Relaxed structures: amorphous In0.5Y0.5O0.91N0.39 on 4H-SiC

The learned potential PET-MAD made the insulator by melting and quenching. DFT then relaxed each cell, the stacks only partly.

A cell of the glass alone (In23N18O42Y23), relaxed in r2SCAN:
106
Lattice="11.9073 -0.1648 -0.3137 -0.1648 11.7913 0.0375 -0.3137 0.0375 11.8045" pbc="T T T"
N 11.61 6.947 0.114
O 6.109 3.132 0.621
O 7.196 10.686 0.609
Y 4.976 10.253 0.731
N 0.19 10.469 0.669
Y 7.332 1.081 0.757
O 0.04 2.762 0.798
Y 11.098 0.491 0.869
O 4.97 0.658 0.967
O 2.768 7.079 1.138
Y 10.179 3.887 1.397
In 3.414 5.068 1.399
O 8.082 4.764 1.505
In 10.647 8.907 1.509
O 9.318 1.863 1.618
O 3.314 2.833 1.723
O 3.062 9.691 1.655
N 8.612 8.227 1.784
In 0.933 7.043 2.118
O 9.799 10.865 2.164
O 1.426 4.984 2.442
In 7.199 6.781 2.384
N 5.134 5.779 2.525
O 5.896 8.855 2.484
In 6.366 3.999 2.56
In 1.502 10.746 2.597
In 1.312 2.741 2.659
Y 7.788 10.229 2.806
O 6.685 0.384 2.992
In 4.649 1.298 2.989
Y 4.067 7.881 3.044
N 0.556 0.759 3.161
N 0.56 8.846 3.155
O 11.2 3.359 3.288
Y 10.105 1.355 3.753
O 3.165 11.672 3.865
N 5.618 2.875 4.216
O 7.63 5.755 4.153
Y 0.61 5.022 4.619
O 8.609 11.549 4.63
O 2.072 3.232 4.679
O 2.643 6.156 4.777
O 8.692 2.607 4.924
N 11.025 6.468 4.874
Y 3.969 4.39 5.109
In 0.098 8.45 5.127
In 0.864 0.227 5.228
Y 7.032 1.037 5.166
In 9.021 6.846 5.239
N 4.252 8.65 5.251
Y 7.225 4.248 5.764
Y 3.723 10.83 5.847
N 11.338 1.309 5.884
N 8.317 8.737 5.873
In 9.656 10.457 6.026
In 6.185 8.993 6.123
O 5.79 11.161 6.121
N -0.113 10.239 6.19
O 5.571 5.487 6.323
Y 10.086 3.127 6.538
In 3.287 7.225 6.511
O 2.432 0.644 6.683
O 0.099 4.366 6.725
O 9.079 5.146 6.725
Y 1.577 2.716 6.87
O 1.188 7.685 6.978
O 6.886 2.389 7.052
O 3.26 3.964 7.13
Y 11.403 6.147 7.28
In 11.405 0.535 7.918
O 3.1 10.11 7.885
In 1.014 9.464 8.034
N 9.296 10.979 8.133
In 8.449 8.83 8.237
In 5.905 6.364 8.264
O 10.227 7.633 8.337
N 6.353 8.441 8.252
O 10.062 2.271 8.515
N 3.775 6.718 8.499
In 5.856 2.366 8.836
Y 2.692 0.312 9.009
O 0.981 2.157 9.012
In 8.606 0.837 9.226
Y 3.506 4.568 9.185
O 5.78 4.526 9.347
N 0.524 11.013 9.313
Y 4.084 8.77 9.407
N 3.882 2.204 9.612
O -0.173 5.43 9.665
O 1.754 8.32 10.041
Y 11.39 3.138 10.108
Y 10.619 10.255 10.151
Y 9.821 6.507 10.324
N 7.242 1.867 10.362
O 9.035 8.819 10.398
O 10.223 0.489 10.605
O 7.623 6.431 10.632
O 3.302 10.738 10.683
O 9.56 4.276 10.992
In 1.166 6.551 11.017
Y 7.295 4.316 11.069
O 2.467 4.853 11.162
O 5.148 8.63 11.236
Y 7.262 8.5 11.532
In 1.625 9.797 11.526
In 3.974 2.307 11.683

A cell of the glass alone (In23N18O42Y23), relaxed in r2SCAN:
106
Lattice="11.958 0.0775 0.0509 0.0775 11.524 0.0371 0.0509 0.0371 11.7902" pbc="T T T"
In 2.826 7.236 0.088
Y 11.577 5.058 0.204
In 1.702 0.015 0.432
N 3.685 9.201 0.412
Y 2.804 3.298 0.457
O 10.096 9.445 0.549
O 6.474 6.521 0.65
In 10.552 1.822 0.916
O 3.491 5.412 1.106
Y 5.803 8.635 1.068
In 8.371 10.637 1.076
O 4.811 2.477 1.187
Y 7.184 2.368 1.419
Y 8.516 5.525 1.744
O 1.123 4.302 1.78
Y 11.598 8.228 1.757
O 8.942 0.852 1.944
O 2.236 1.519 1.907
O 9.114 3.455 2.052
O 10.776 6.102 2.105
O 1.749 7.513 2.101
In 5.246 5.592 2.215
O 1.191 10.352 2.159
N 7.23 9.698 2.619
O 6.766 4.305 2.698
O 11.415 1.828 2.854
O 4.863 7.674 2.871
Y 2.993 9.172 2.919
In 2.303 5.759 2.994
Y 4.098 1.638 3.082
O 6.376 1.541 3.347
O 4.191 11.025 3.32
In 1.085 0.549 3.45
In 0.291 3.624 3.571
O 8.352 6.624 3.62
N 10.77 8.458 3.788
Y 9.449 2.234 3.887
In 8.604 8.696 3.877
In 6.206 10.975 3.919
N 4.121 5.013 4.059
Y 10.372 6.199 4.417
O 0.901 5.575 4.63
Y 6.255 3.486 4.704
O 10.47 3.989 4.672
N 1.531 2.434 4.786
In 4.677 6.937 4.937
O 2.871 8.025 4.869
In 11.17 10.046 5.074
O 4.498 2.328 5.308
N 0.976 11.063 5.358
O 10.264 0.827 5.499
O 7.901 2.211 5.602
N 9.029 9.766 5.744
Y 2.978 3.851 5.822
N 6.237 11.16 6.023
In 8.285 0.182 6.061
In 0.175 1.481 6.118
Y 1.48 7.028 6.285
N 5.974 7.437 6.487
O 6.513 4.308 6.702
N 9.497 6.414 6.651
O 11.911 8.758 6.945
O 3.244 5.8 7.016
Y 4.676 1.035 7.136
In 6.515 9.367 7.059
In 7.456 6.084 7.264
Y 9.796 8.48 7.445
Y 1.399 10.341 7.488
In 7.607 2.801 7.707
In 10.701 4.982 7.677
O 2.992 2.865 7.83
O 2.406 8.41 7.971
O 3.124 11.474 8.088
O 0.286 1.122 8.188
N 0.569 5.744 8.163
Y 4.33 7.499 8.177
N 9.511 3.376 8.419
O 7.992 9.105 8.577
N 6.356 1.356 8.655
O 5.219 9.543 8.84
Y 2.606 4.743 9.065
In 2.023 1.647 9.335
N 7.39 5.975 9.421
Y 0.612 7.679 9.375
In 10.67 1.888 9.62
O 10.504 8.469 9.605
O 9.588 11.563 9.581
Y 7.474 11.022 9.749
O 1.128 9.87 9.789
Y 3.491 10.15 10.045
N 3.793 6.546 10.059
In 8.705 4.368 10.315
O 4.242 3.799 10.43
Y 8.532 7.742 10.477
O 1.456 3.558 10.554
In 5.654 5.445 10.63
In 11.077 10.406 10.642
Y 5.379 1.982 10.728
N 3.258 0.804 10.84
N 10.38 3.306 11.185
O 6.948 3.695 11.345
N 11.83 0.681 11.377
O 0.747 6.924 11.413
O 7.412 9.391 11.392
O 9.519 6.053 11.514
O 7.006 0.624 11.649

A cell of the glass alone (In23N18O42Y23), relaxed in r2SCAN:
106
Lattice="11.6778 -0.0118 -0.1656 -0.0118 11.6699 -0.0698 -0.1656 -0.0698 11.8611" pbc="T T T"
O 1.758 7.363 0.099
In 11.647 11.584 0.214
Y 8.328 0.097 0.416
O 1.551 1.218 0.601
O 8.332 2.357 0.697
N 4.101 9.91 0.667
Y 7.986 7.188 0.837
N 8.329 9.481 0.819
O 10.884 7.653 1.084
O 6.324 0.369 1.282
O 11.088 3.723 1.314
Y 6.122 2.8 1.407
N 10.157 0.287 1.834
N 3.731 2.235 1.873
O 6.186 7.276 1.948
O 1.018 10.363 1.87
Y 3 0.038 1.98
Y 1.457 2.954 1.993
O 8.299 5.16 2.148
Y 1.293 8.144 2.052
Y 9.888 9.512 2.242
Y 10.449 5.664 2.29
In 4.785 8.683 2.305
O 5.332 4.459 2.567
Y 9.242 2.408 2.907
O 3.171 7.778 3.192
In 6.642 5.736 3.279
O 9.266 7.679 3.369
In -0.025 0.046 3.543
Y 6.356 11.468 3.525
N 0.542 6.664 3.621
N 1.471 1.439 3.744
N 7.173 1.983 3.654
In 3.964 3.528 3.692
O 3.99 11.255 3.82
O 8.358 10.396 3.869
O 1.944 4.164 3.95
O 10.21 4.165 4.096
O 5.738 9.246 4.109
N 11.277 9.935 4.49
In 7.637 8.507 4.617
O 10.393 1.34 4.726
Y 2.44 6.407 4.735
In 11.011 7.773 4.665
N 7.28 6.492 5.069
In 2.928 0.946 5.178
Y 0.246 3.027 5.287
O 4.277 5.122 5.307
In 9.003 5.276 5.411
O 4.386 2.423 5.512
Y 9.548 11.112 5.621
In 6.551 2.153 5.664
O 6.109 11.61 5.745
Y 4.441 9.67 5.923
O 2.326 8.345 6.204
In 0.946 9.93 6.32
O 7.69 3.967 6.414
N 10.259 6.744 6.36
O 2.69 11.121 6.525
O 7.998 9.548 6.601
Y 5.98 5.755 6.717
In 3.338 3.914 6.821
O 1.828 2.534 6.866
O 10.908 3.667 7.035
O 1.919 5.563 7.001
O 4.834 7.627 7.021
O 9.092 0.605 7.529
N 10.969 9.976 7.467
In 9.29 8.212 7.557
O 6.769 1.86 7.797
In -0.111 5.72 7.821
Y 6.91 11.343 7.832
Y 8.955 2.813 7.916
O 7.415 6.885 8.033
In 2.791 7.306 8.027
O 4.942 10.189 8.04
O 4.788 4.365 8.239
Y 2.981 11.474 8.78
In 10.699 0.134 8.862
O 1.04 0.776 9.045
O 0.869 7.203 9.041
Y 5.848 8.265 8.986
Y 0.69 2.933 9.06
Y 5.861 2.936 9.51
O 10.976 4.812 9.512
In 0.069 9.143 9.462
O 7.975 3.923 9.604
N 9.839 7.772 9.582
O 2.142 9.667 9.638
O 10.301 2.108 9.692
In 8.386 6.026 9.714
N 4.017 7.147 9.782
N 7.12 10.668 10.07
N 4.413 0.936 10.216
N 2.115 3.833 10.534
In 3.791 5.164 10.518
N 10.551 10.541 10.509
In 8.677 9.249 10.629
O 7.069 7.384 10.688
Y 11.38 6.502 10.896
In 3.068 8.476 11.128
Y 9.574 3.464 11.331
In 5.325 11.028 11.282
N 5.15 3.783 11.407
In 3.356 2.359 11.484
O 9.37 5.636 11.629

A cell of the glass alone (In23N18O42Y23), relaxed in r2SCAN:
106
Lattice="12.0641 -0.1741 -0.0604 -0.1741 12.1299 0.065 -0.0604 0.065 11.9023" pbc="T T T"
In 10.392 5.843 0.031
In 0.492 2.414 0.311
N 7.128 2.617 0.323
Y 4.147 3.251 0.467
N 10.85 7.888 0.678
O 7.013 10.528 0.73
O 4.188 1.155 0.798
In 4.51 6.794 0.947
In 0.296 11.204 0.856
Y 6.197 0.414 0.981
O 0.837 5.621 1.221
In 0.796 7.818 1.439
N 4.539 8.817 1.449
In 8.815 2.47 1.599
N 10.977 2.557 1.619
N 1.641 9.809 1.723
O 1.252 0.983 1.783
Y 9.019 10.819 1.789
N 9.359 5.45 1.859
O 8.141 0.488 2.273
In 9.676 7.483 2.512
In 6.238 9.288 2.516
N 3.549 3.486 2.563
Y 3.266 1.052 2.749
O 11.083 11.155 2.715
In 11.661 1.1 3.031
Y 1.935 5.186 3.047
O 4.023 6.325 2.995
N 8.225 9.032 3.034
O 5.414 0.244 3.131
In 10.476 4.22 3.144
In 3.336 8.587 3.279
N 1.462 7.631 3.611
N 8.974 2.768 3.806
Y 0.517 9.928 3.878
In 4.742 4.573 4.015
Y 7.023 1.503 4.202
O 2.37 11.206 4.186
N 0.066 4.843 4.393
N 5.074 9.193 4.444
N 10.638 8.215 4.467
O 3.501 1.234 4.941
In -0.059 6.876 4.977
N 12.003 1.398 5.081
O 5.878 3.15 5.124
In 8.684 8.872 5.092
Y 4.53 11.346 5.108
O 2.778 4.42 5.388
In 9.971 1.886 5.474
O 6.604 0.055 5.689
In 5.642 7.662 5.773
Y 1.77 0.232 5.941
In 0.699 3.499 5.941
O 5.24 5.636 5.854
O 0.49 10.487 6.029
In 3.96 2.718 6.2
O 9.151 10.479 6.367
O 7.55 7.901 6.554
Y 2.858 6.117 6.856
O 0.782 6.842 6.904
N 8.712 1.899 7.075
O 1.985 2.301 7.163
O 4.095 7.828 7.231
Y 10.976 9.671 7.167
O 3.352 11.501 7.213
Y 6.582 4.086 7.347
Y 7.791 11.828 7.383
O 11.728 3.887 7.628
O 9.306 5.383 7.802
N 4.891 2.792 8.074
In 11.359 5.951 8.152
Y 4.164 9.669 8.322
O 5.948 10.858 8.378
Y 9.759 3.315 8.488
O 10.634 7.94 8.532
Y 8.312 7.16 8.656
O 6.437 5.835 8.822
O 11.283 11.101 8.766
Y 4.657 0.586 8.942
In 2.868 3.268 8.947
N 2.833 5.412 8.976
O 7.58 3.402 9.254
Y 1.313 11.78 9.645
O 8.269 11.942 9.62
O 2.803 1.369 9.717
In 4.617 6.475 9.661
O 8.474 9.019 9.918
O 3.274 10.834 9.95
In 10.432 0.14 10.148
O 4.953 8.547 10.096
O 11.604 5.542 10.246
In 7.724 1.664 10.407
O 9.893 2.121 10.367
Y 6.803 10.244 10.411
O 6.043 0.346 10.614
O 8.692 6.108 10.647
Y 10.621 9.032 10.597
Y 7.104 4.764 10.923
O 0.755 10.038 10.897
Y 1.569 5.61 10.984
O 0.295 0.711 11.102
O 2.045 3.523 11.429
N 4.967 5.365 11.54
Y 2.939 9.538 11.72
O 2.485 7.419 11.78
O 10.192 10.896 11.835

A cell of the glass alone (In23N18O42Y23), relaxed in r2SCAN:
106
Lattice="11.5773 -0.2005 0.0237 -0.2005 11.8269 0.0262 0.0237 0.0262 11.7748" pbc="T T T"
O 3.601 1.39 0.12
O 6.438 1.938 0.071
Y 10.922 3.671 0.15
Y 4.723 3.4 0.374
Y 6.922 9.598 0.575
Y 8.495 1.158 0.74
O 8.843 10.845 0.745
Y 6.343 6.399 1.076
N 2.114 7.897 1.083
O 1.382 3.257 1.183
O 4.065 5.417 1.238
O 0.164 5.631 1.247
O 11.071 9.258 1.353
Y 5.057 0.354 1.454
O 9.612 2.854 1.546
In 1.678 10.218 1.546
O 5.1 8.285 1.56
N 7.958 7.961 1.813
Y 0.106 7.587 2.254
O 6.474 10.913 2.289
O 4.521 2.439 2.433
N 1.102 0.413 2.548
In 3.46 7.035 2.471
In 9.233 9.577 2.484
In 2.501 2.003 2.57
N 7.131 4.888 2.704
N 3.474 10.899 2.693
O 7.432 1.76 2.995
Y 0.386 4.273 3.202
In 8.764 3.501 3.338
In 4.98 9.538 3.436
Y 8.37 6.607 3.588
O 10.204 5.371 3.735
In 10.924 0.618 3.785
Y 5.85 3.368 3.944
O 10.198 7.99 3.964
O 1.184 9.339 4.015
N 9.167 10.951 4.126
In 7.298 0.053 4.231
O 1.993 3.137 4.172
N 10.491 2.595 4.305
N 4.137 7.715 4.274
Y 2.121 11.251 4.43
N 1.471 5.955 4.57
N 5.929 10.311 5.237
O 4.656 4.629 5.277
In 2.235 7.913 5.256
Y 10.835 9.569 5.319
N 5.928 1.566 5.508
In 11.197 6.241 5.569
N 7.353 7.058 5.587
O 0.214 11.772 5.581
O 7.864 3.926 5.683
In 2.643 4.401 5.693
In 7.463 9.104 5.913
Y 5.148 6.575 6.016
In 10.256 2.895 6.338
O 2.902 11.426 6.554
N 0.437 8.175 6.705
In 4.305 1.351 6.783
O 2.629 2.533 6.903
In 8.284 5.67 6.854
O 3.698 8.122 6.927
O 9.315 9.387 6.913
In 7.1 2.489 6.993
N 10.328 4.921 6.982
O 8.944 1.455 7.334
Y 4.557 10.085 7.437
Y 1.046 0.618 7.58
O 2.934 5.341 7.754
O 0.009 2.555 7.958
O 6.711 9.653 8.036
O 6.119 6.257 8.134
Y 8.601 11.039 8.342
In 10.517 8.245 8.367
Y 2.241 7.555 8.51
O 4.811 0.247 8.66
O 9.004 6.657 8.664
N 6.094 3.081 8.802
Y 2.053 3.467 8.851
O 10.747 11.426 8.864
In 10.714 5.255 9.059
Y 7.283 7.899 9.199
In 4.749 5.21 9.301
O 3.317 9.484 9.285
In 9.994 1.741 9.379
O 2.091 1.313 9.453
O 0.233 7.24 9.498
O 9.2 9.273 9.775
In 6.313 1.091 9.87
N 8.31 0.51 10.124
N 9.551 3.779 10.106
In 7.543 3.902 10.096
O 0.751 4.574 10.229
O 3.421 6.789 10.225
In 3.169 11.464 10.237
O 3.444 4.035 10.485
O 6.188 8.003 10.989
O 6.158 5.029 11.096
Y 10.577 10.524 11.128
Y 3.971 8.632 11.348
N 1.377 10.936 11.338
O 10.828 1.278 11.351
O 4.971 10.785 11.447
Y 1.429 1.329 11.64
Y 2.131 5.671 11.72

A cell of the glass alone (In23N18O42Y23), relaxed in r2SCAN:
106
Lattice="11.7493 0.0031 0.0828 0.0031 11.6984 -0.1291 0.0828 -0.1291 11.8748" pbc="T T T"
O 2.918 8.427 0.044
Y 3.029 10.88 -0.03
O 4.502 5.752 0.193
O 7.559 11.446 0.297
O 7.453 2.951 0.441
In 11.534 10.774 0.48
O 11.343 8.611 0.839
Y 8.998 4.461 0.892
Y 5.083 7.845 0.853
O 2.342 3.28 1.027
N 4.584 1.47 1.302
In 9.481 7.922 1.438
In 5.917 11.599 1.499
N 10.399 0.608 1.553
N 11.045 3.916 1.562
N 1.545 10.658 1.635
Y 3.023 5.172 1.663
Y 1.618 8.398 1.762
O 4.816 9.883 1.838
Y 6.269 2.961 2.286
O 8.585 9.542 2.463
In 11.392 2.116 2.608
O 1.261 6.319 2.558
N 6.64 7.016 2.738
O 3.623 7.354 2.718
In 3.195 1.936 2.856
O 8.037 4.091 2.905
Y 9.066 -0.017 3.198
O 6.928 0.988 3.208
In 11.286 5.235 3.196
N 4.323 4.038 3.262
N 9.868 6.86 3.258
In 0.947 11.18 3.562
In 7.123 8.799 3.742
N 1.314 1.645 3.839
In 5.042 6.146 3.805
In 4.015 9.857 3.856
O 4.118 0.281 4.048
O 9.915 1.87 4.036
In 8.065 5.871 4.012
O 2.049 9.291 4.222
N 10.77 10.648 4.314
In 10.351 8.594 4.569
Y 1.769 6.759 4.696
N 5.816 9.8 5.042
In 6.014 0.277 5.09
N 0.362 4.938 5.074
O 6.337 5.133 5.275
Y 8.79 2.776 5.501
In 0.845 2.935 5.519
O 8.398 8.323 5.489
O 3.719 6.192 5.557
Y 4.458 3.931 5.679
O 8.934 4.992 5.767
N 0.084 7.777 5.808
N 8.181 0.398 5.912
In 10.304 -0.011 6.255
O 5.487 1.898 6.342
O 10.819 2.139 6.603
In 1.168 9.38 6.638
Y 10.583 6.079 6.662
O 2.54 3.296 6.813
In 7.083 9.223 6.916
Y 7.193 5.149 7.399
In 4.176 7.145 7.409
N 2.973 8.884 7.616
N 11.567 10.791 7.57
O 5.069 4.364 7.75
In 7.333 1.021 7.753
O 6.268 7.412 7.8
N 8.099 3.055 7.88
O 6.115 10.843 7.961
O 2.939 0.475 8.195
Y 4.164 2.2 8.174
O 11.392 4.865 8.254
O 9.068 6.177 8.503
In 3.983 10.471 8.547
Y 10.319 2.99 8.613
Y 1.743 4.462 8.661
O 8.351 9.211 8.87
N 3.107 6.293 8.993
In 10.428 9.738 9.077
Y 1.042 0.293 9.362
O 0.529 2.47 9.358
O 11.562 7.936 9.406
O 8.061 0.777 9.732
O 6.672 5.188 9.844
Y 7.603 7.206 9.841
O 5.412 2.032 9.942
Y 1.976 8.016 9.897
O 3.198 3.465 9.972
In 4.565 5.171 9.971
O 2.057 10.156 10.021
Y 7.274 3.048 10.109
Y 10.735 6.093 10.095
Y 6.925 10.527 10.224
O 4.817 10.781 10.47
N 10.799 11.232 10.503
O 0.818 5.159 10.694
O 9.724 3.282 10.786
O 6.545 8.459 11.207
O 2.045 0.971 11.279
In 3.835 2.093 11.434
Y 0.721 3.14 11.508
Y 9.25 0.935 11.598
O 9.132 6.445 11.687
